Relaxed structures from a DFT study of the aqueous cleavage of the P-O bond of PO(OH)2-OPO(OH)2 (a cluster model of phosphosilicate glass) by HF; 3 further explicit waters

They can include metastable forms and fragments. Learned potentials proposed many of the starting structures.

The reactants' complex (1 F, 11 H, 10 O and 2 P atoms, singlet), relaxed in B3LYP-D4 in a continuum of water:
24
pbc="F F F"
O 2.417 -0.654 -0.013
P 1.259 -0.238 0.931
O 1.745 0.51 2.119
O 0.428 -1.491 1.352
O 0.324 0.635 -0.01
P -1.133 1.355 -0.013
O -1.029 2.667 0.697
O -1.526 1.365 -1.465
O -2.053 0.397 0.842
F -1.025 -0.657 -2.669
O 1.635 -1.463 -2.302
O -1.572 -2.044 -0.253
O 0.707 2.815 2.499
H 1.191 1.91 2.401
H -0.268 -1.823 0.701
H -1.25 0.229 -2.185
H -2.104 -0.53 0.486
H -1.429 -1.832 -1.197
H 1.61 -2.431 -2.368
H 0.71 -1.17 -2.446
H 2.121 -1.016 -0.938
H -2.071 -2.876 -0.222
H 1.349 3.522 2.304
H -0.035 2.822 1.751

The products' complex (1 F, 11 H, 10 O and 2 P atoms, singlet), relaxed in B3LYP-D4 in a continuum of water:
24
pbc="F F F"
O 1.966 1.288 -0.578
P 1.221 1.092 -1.854
O -0.265 1.588 -1.812
O 1.926 1.955 -2.968
O 1.228 -0.378 -2.388
P -1.584 -1.447 -0.442
O -0.416 -1.953 -1.227
O -1.884 0.024 -0.534
O -1.582 -1.961 1.044
F -2.882 -2.199 -0.951
O 1.009 0.882 1.751
O -1.44 1.522 1.68
O 0.801 -1.725 2.189
H -0.924 0.983 -1.325
H 1.537 1.9 -3.859
H 0.575 -1.026 -1.931
H -0.691 -1.907 1.504
H 1.392 1.035 0.811
H 0.015 1.194 1.741
H 0.996 -0.108 1.922
H -1.728 1.02 0.876
H -1.586 2.458 1.473
H 1.473 -2.272 1.749
H 0.844 -1.964 3.13

An intermediate (1 F, 11 H, 10 O and 2 P atoms, singlet), relaxed in B3LYP-D4 in a continuum of water:
24
pbc="F F F"
O 2.212 1.073 0.57
P 1.213 0.777 -0.508
O 0.085 1.878 -0.591
O 1.977 0.79 -1.882
O 0.501 -0.582 -0.365
P -1.289 -1.082 -0.145
O -1.321 -1.511 -1.669
O -1.726 0.303 0.285
O -0.664 -2.115 0.91
F -2.796 -1.796 0.044
O 1.419 1.011 2.937
O -1.081 1.008 2.818
O 0.53 -0.714 -3.502
H -0.776 1.459 -0.257
H 1.487 0.289 -2.6
H -0.565 -1.215 -2.241
H -1.343 -2.709 1.273
H 1.779 1.027 1.945
H 0.36 1.011 2.895
H 1.703 0.175 3.348
H -1.364 0.765 1.897
H -1.436 1.897 2.979
H 1.022 -1.453 -3.897
H 0.072 -0.285 -4.243

An intermediate (1 F, 11 H, 10 O and 2 P atoms, singlet), relaxed in B3LYP-D4 in a continuum of water:
24
pbc="F F F"
O 1.414 1.873 1.323
P 0.39 1.589 0.168
O -0.777 2.522 0.206
O 1.249 1.678 -1.132
O -0.084 0.104 0.303
P -1.504 -0.699 1.037
O -0.65 -1.081 2.311
O -2.371 0.62 1.029
O -1.56 -1.686 -0.188
F -2.785 -1.496 1.703
O 1.944 -0.37 2.583
O 0.052 0.97 -3.281
O 0.04 -1.6 -2.298
H -1.904 1.449 0.702
H 0.751 1.46 -2.005
H 0.305 -0.806 2.321
H -0.891 -1.559 -0.922
H 2.209 -0.314 3.516
H 1.72 1.055 1.822
H 2.597 -0.951 2.158
H -0.849 1.326 -3.344
H -0.056 0.015 -3.056
H -0.215 -2.339 -2.874
H 0.973 -1.76 -2.08
